Relaxed crystal structures

Ca2AlO3Cl (P4/nmm), relaxed in r2SCAN+rVV10:
{"group": "P4/nmm", "origin": 2, "cell": {"a": 3.665, "c": 14.015}, "sites": [["Ca", "2c", 0.25, 0.25, 0.089], ["Ca", "2c", 0.25, 0.25, 0.3303], ["Al", "2c", 0.25, 0.25, 0.8001], ["O", "2c", 0.25, 0.25, 0.9281], ["O", "4f", 0.75, 0.25, 0.2233], ["Cl", "2c", 0.25, 0.25, 0.5846]]}

Ca3Ga3TaSi2O14 (P321), relaxed in r2SCAN+rVV10:
{"group": "P321", "cell": {"a": 8.067, "c": 4.968}, "sites": [["Ca", "3e", 0.4245, 0, 0], ["Ga", "3f", 0.7461, 0, 0.5], ["Ta", "1a", 0, 0, 0], ["Si", "2d", "1/3", "2/3", 0.5515], ["O", "2d", "1/3", "2/3", 0.23], ["O", "6g", 0.0828, 0.2254, 0.2368], ["O", "6g", 0.1554, 0.6799, 0.6916]]}

Ca3Si2O6(OH)2·2H2O (Cc), relaxed in r2SCAN+rVV10:
{"group": "Cc", "cell": {"a": 16.131, "b": 5.598, "c": 11.554, "beta": 126.23}, "sites": [["Ca", "4a", 0, 0.1971, 0], ["Ca", "4a", 0.1207, 0.2174, 0.823], ["Ca", "4a", 0.1837, 0.2886, 0.5776], ["H", "4a", 0.2996, 0.3031, 0.158], ["H", "4a", 0.3281, 0.3702, 0.0527], ["H", "4a", 0.3242, 0.1498, 0.5223], ["H", "4a", 0.3492, 0.0193, 0.7876], ["H", "4a", 0.4047, 0.266, 0.9474], ["H", "4a", 0.4385, 0.12, 0.0836], ["Si", "4a", 0.2226, 0.2321, 0.2884], ["Si", "4a", 0.4738, 0.194, 0.7882], ["O", "4a", 0.0344, 0.0612, 0.367], ["O", "4a", 0.0443, 0.4743, 0.894], ["O", "4a", 0.1507, 0.0149, 0.1822], ["O", "4a", 0.1621, 0.4814, 0.227], ["O", "4a", 0.2461, 0.1516, 0.445], ["O", "4a", 0.2691, 0.3617, 0.057], ["O", "4a", 0.3316, 0.2349, 0.3102], ["O", "4a", 0.3637, 0.1928, 0.7749], ["O", "4a", 0.4364, 0.7104, 0.5506], ["O", "4a", 0.4412, 0.1518, 0.6277]]}

CaMgSiO4 (Pnma), relaxed in r2SCAN+rVV10:
{"group": "Pbnm", "cell": {"a": 4.804, "b": 11.04, "c": 6.35}, "sites": [["Mg", "4a", 0, 0, 0], ["Ca", "4c", 0.9768, 0.2761, 0.25], ["Si", "4c", 0.4112, 0.0806, 0.25], ["O", "4c", 0.7478, 0.0766, 0.25], ["O", "4c", 0.2479, 0.4476, 0.25], ["O", "8d", 0.2722, 0.1471, 0.0445]]}
